Relaxed surfaces of FeCoSi (P-3m1)

Miller indices refer to the conventional cell with roughly a = 3.9 Å, c = 4.8 Å. A slab's termination, or an adsorbate's site, needn't be the most stable one. Unless it was free, the lattice is the bulk crystal's, which may come from another functional.

A (0001) slab (12 Co, 12 Fe and 12 Si atoms, net moment 38.6 μB), relaxed in r2SCAN:
36
Lattice="3.9128 0 0 0 6.7772 0 0 0 28.6352" pbc="T T F"
Fe 0 0.01 7.212
Si 1.956 5.619 7.94
Si 0 2.276 7.997
Co 1.956 1.115 8.695
Co 0 4.545 8.651
Fe 1.956 3.39 9.342
Fe 0 0.009 9.547
Co 0 2.277 10.337
Co 1.956 5.634 10.33
Si 0 4.518 11.04
Si 1.956 1.131 11.052
Fe 1.956 3.391 11.85
Fe 0 6.773 11.94
Si 0 2.263 12.74
Si 1.956 5.642 12.745
Co 1.956 1.13 13.496
Co 0 4.517 13.493
Fe 0 0 14.343
Fe 1.956 3.388 14.292
Co 0 2.258 15.139
Co 1.956 5.649 15.142
Si 1.956 1.125 15.895
Si 0 4.523 15.89
Fe 1.956 3.393 16.696
Fe 0 6.775 16.785
Si 0 2.258 17.583
Si 1.956 5.648 17.595
Co 1.956 1.112 18.298
Co 0 4.532 18.305
Fe 1.956 3.38 19.088
Fe 0 6.776 19.293
Co 0 2.273 19.94
Co 1.956 5.621 19.984
Si 1.956 1.113 20.638
Si 0 4.547 20.695
Fe 1.956 3.379 21.424

A (0001) slab (6 Co, 6 Fe and 6 Si atoms, net moment 19.5 μB), relaxed in r2SCAN with the first 6 atoms held:
18
Lattice="3.9128 0 0 -1.9564 3.3886 0 0 0 27.796" pbc="T T F"
Fe 0 0 11.902
Si 0 2.259 12.741
Co 1.956 1.13 13.496
Fe 0 0 14.318
Co 0 2.259 15.139
Si 1.956 1.13 15.894
Fe 0 0 7.143
Si 0 2.259 7.901
Co 1.956 1.13 8.547
Fe 0 0 9.489
Co 0 2.259 10.294
Si 1.956 1.13 11.011
Fe 0 0 16.772
Si 0 2.259 17.565
Co 1.956 1.13 18.253
Fe 0 0 19.267
Co 0 2.259 19.89
Si 1.956 1.13 20.552

A (01-12) slab (12 Co, 12 Fe and 12 Si atoms, net moment 39.5 μB), relaxed in r2SCAN:
36
Lattice="3.9128 0 0 0 8.3232 0 0 0 24.0309" pbc="T T F"
Fe 1.956 4.186 6.969
Si 0 5.666 7.02
Co 1.956 1.39 7.112
Si 0 2.685 7.095
Fe 0 8.247 7.076
Co 1.956 6.807 7.249
Si 1.956 0.007 9.014
Fe 1.956 2.781 9.016
Co 0 4.16 9.031
Co 0 1.343 9.067
Fe 0 6.93 9.102
Si 1.956 5.521 9.154
Fe 1.956 1.375 11.019
Si 0 2.766 10.984
Fe 0 5.505 11.043
Co 1.956 6.922 11.034
Co 1.956 4.112 11.052
Si 0 8.283 11.06
Co 0 1.361 12.979
Si 1.956 2.707 13.047
Fe 0 4.098 13.012
Si 1.956 5.513 12.971
Co 0 6.874 12.997
Fe 1.956 8.291 12.988
Fe 1.956 6.866 14.929
Si 0 8.275 14.877
Co 1.956 1.312 15
Fe 0 2.692 15.015
Co 1.956 4.129 14.964
Si 0 5.466 15.017
Co 0 6.989 16.782
Si 1.956 2.788 16.936
Co 0 4.083 16.919
Fe 1.956 5.549 16.954
Si 1.956 8.13 17.01
Fe 0 1.287 17.062

A (11-20) slab (12 Co, 12 Fe and 12 Si atoms, net moment 38.6 μB), relaxed in r2SCAN:
36
Lattice="4.8317 0 0 0 6.7772 0 0 0 23.9221" pbc="T T F"
Fe 0 0 7.06
Fe 2.416 0 7.091
Si 1.563 2.224 7.067
Co 3.987 2.306 7.081
Co 0.845 4.471 7.081
Si 3.269 4.553 7.067
Co 0.821 1.119 9.04
Si 3.262 1.16 9.014
Fe 0 3.389 9.009
Si 1.569 5.617 9.014
Co 4.011 5.658 9.04
Fe 2.416 3.389 9.07
Fe 0 0 10.984
Fe 2.416 0 10.976
Si 1.574 2.264 10.994
Co 4.012 2.254 10.986
Co 0.82 4.523 10.986
Si 3.258 4.513 10.994
Co 0.82 1.134 12.936
Si 3.258 1.124 12.928
Fe 0 3.389 12.938
Fe 2.416 3.389 12.946
Co 4.012 5.643 12.936
Si 1.574 5.653 12.928
Fe 0 0 14.913
Fe 2.416 0 14.852
Si 1.569 2.228 14.908
Co 4.011 2.27 14.882
Co 0.821 4.508 14.882
Si 3.262 4.549 14.908
Co 0.845 1.082 16.841
Fe 2.416 3.389 16.831
Co 3.987 5.695 16.841
Si 3.269 1.164 16.855
Fe 0 3.389 16.862
Si 1.563 5.613 16.855

A (10-10) slab (8 Co, 8 Fe and 8 Si atoms, net moment 27.1 μB), relaxed in r2SCAN:
24
Lattice="3.9128 0 0 0 4.8317 0 0 0 26.5649" pbc="T T F"
Si 0 1.315 7.026
Co 0 3.734 7.197
Fe 1.956 0.009 8.082
Fe 1.956 2.429 8.062
Co 0 0.827 9.342
Si 0 3.26 9.389
Si 1.956 1.564 10.441
Co 1.956 4.003 10.428
Fe 0 2.411 11.584
Fe 0 4.829 11.592
Co 1.956 0.823 12.715
Si 1.956 3.253 12.712
Co 0 4.008 13.85
Si 0 1.579 13.853
Fe 1.956 0.003 14.973
Fe 1.956 2.421 14.981
Co 0 0.829 16.137
Si 0 3.267 16.124
Si 1.956 1.572 17.175
Co 1.956 4.005 17.223
Fe 0 2.403 18.503
Fe 0 4.823 18.483
Co 1.956 1.098 19.368
Si 1.956 3.517 19.539
